Relaxed structures: BeAg2GeS4

Shear strain was applied to BeAg2GeS4 between [110] and [001]. The strain is the decrease of the right angle between them, in hundredths of a radian. Indices refer to the conventional cell of the ordered crystal (I-4). Only the atoms relaxed in the strained cells.

BeAg2GeS4 (I-4), relaxed in mBEEF (VASP):
{"group": "I-4", "cell": {"a": 5.666, "c": 9.909}, "sites": [["Ag", "2a", 0, 0, 0], ["Ag", "2d", 0, 0.5, 0.75], ["Be", "2b", 0, 0, 0.5], ["Ge", "2c", 0, 0.5, 0.25], ["S", "8g", 0.1917, 0.2434, 0.3803]]}

BeAg2GeS4 (I-4), +1.12% shear strain between [110] and [001], relaxed in r2SCAN (our DFT code):
8
Lattice="0.0284 4.9202 -4.008 0.0284 4.9202 4.008 3.9796 -4.8985 0" pbc="T T T"
Ge 2.022 2.471 -2.004
S 3.825 1.176 -1.762
S 1.78 3.743 -0.183
Be 0.037 4.92 0
S 2.26 -1.149 0.206
S 0.234 6.114 1.739
Ag 1.993 2.471 2.036
Ag 3.995 0.021 3.975

BeAg2GeS4 (I-4), +1.12% shear strain between [110] and [001], relaxed in PBEsol (our DFT code):
8
Lattice="0.0279 4.9737 -3.9296 0.0279 4.9737 3.9296 3.9017 -4.9517 0" pbc="T T T"
Ge 1.981 2.498 -1.965
S 3.787 1.184 -1.744
S 1.763 3.794 -0.144
Be 0.035 4.974 0
S 2.198 -1.156 0.165
S 0.194 6.17 1.723
Ag 1.955 2.498 1.993
Ag 3.917 0.021 3.901

BeAg2GeS4 (I-4), +1.12% shear strain between [110] and [001], relaxed in mBEEF (VASP):
8
Lattice="0.0284 4.9546 -4.0066 0.0284 4.9546 4.0066 3.9782 -4.9327 0" pbc="T T T"
Ge 2.023 2.49 -1.995
S 3.809 1.186 -1.756
S 1.775 3.77 -0.193
Be 0.035 4.955 0
S 2.266 -1.165 0.22
S 0.246 6.164 1.731
Ag 1.986 2.485 2.035
Ag 3.999 0.021 3.964

BeAg2GeS4 (I-4), +2.25% shear strain between [110] and [001], relaxed in r2SCAN (our DFT code):
8
Lattice="0.0571 4.9202 -4.008 0.0571 4.9202 4.008 3.9509 -4.8765 0" pbc="T T T"
Ge 2.039 2.482 -2.003
S 3.838 1.18 -1.773
S 1.811 3.741 -0.172
Be 0.073 4.921 0
S 2.261 -1.124 0.216
S 0.274 6.133 1.728
Ag 1.983 2.482 2.068
Ag 3.981 0.042 3.943

BeAg2GeS4 (I-4), +2.25% shear strain between [110] and [001], relaxed in PBEsol (our DFT code):
8
Lattice="0.056 4.9737 -3.9296 0.056 4.9737 3.9296 3.8736 -4.9295 0" pbc="T T T"
Ge 1.998 2.509 -1.964
S 3.798 1.19 -1.754
S 1.794 3.793 -0.134
Be 0.07 4.975 0.001
S 2.2 -1.133 0.174
S 0.233 6.187 1.714
Ag 1.945 2.509 2.02
Ag 3.904 0.042 3.873

BeAg2GeS4 (I-4), +2.25% shear strain between [110] and [001], relaxed in mBEEF (VASP):
8
Lattice="0.0571 4.9546 -4.0066 0.0571 4.9546 4.0066 3.9495 -4.9106 0" pbc="T T T"
Ge 2.036 2.499 -1.994
S 3.82 1.196 -1.759
S 1.805 3.776 -0.189
Be 0.068 4.955 0.002
S 2.268 -1.15 0.225
S 0.285 6.176 1.727
Ag 1.978 2.5 2.047
Ag 3.994 0.044 3.946

BeAg2GeS4 (I-4), +3.38% shear strain between [110] and [001], relaxed in r2SCAN (our DFT code):
8
Lattice="0.0857 4.9202 -4.008 0.0857 4.9202 4.008 3.9223 -4.8545 0" pbc="T T T"
Ge 2.056 2.493 -2.004
S 3.85 1.185 -1.783
S 1.841 3.739 -0.161
Be 0.109 4.922 0.001
S 2.263 -1.101 0.226
S 0.315 6.151 1.719
Ag 1.974 2.493 2.097
Ag 3.967 0.061 3.913

BeAg2GeS4 (I-4), +3.38% shear strain between [110] and [001], relaxed in PBEsol (our DFT code):
8
Lattice="0.0841 4.9737 -3.9296 0.0841 4.9737 3.9296 3.8455 -4.9073 0" pbc="T T T"
Ge 2.014 2.521 -1.964
S 3.81 1.196 -1.764
S 1.824 3.793 -0.125
Be 0.104 4.976 0.002
S 2.202 -1.111 0.183
S 0.273 6.204 1.705
Ag 1.936 2.52 2.046
Ag 3.892 0.061 3.847

BeAg2GeS4 (I-4), +3.38% shear strain between [110] and [001], relaxed in mBEEF (VASP):
8
Lattice="0.0857 4.9546 -4.0066 0.0857 4.9546 4.0066 3.9209 -4.8885 0" pbc="T T T"
Ge 2.052 2.51 -1.991
S 3.831 1.202 -1.769
S 1.836 3.777 -0.179
Be 0.104 4.958 0.002
S 2.271 -1.129 0.236
S 0.324 6.195 1.718
Ag 1.966 2.512 2.077
Ag 3.984 0.058 3.913
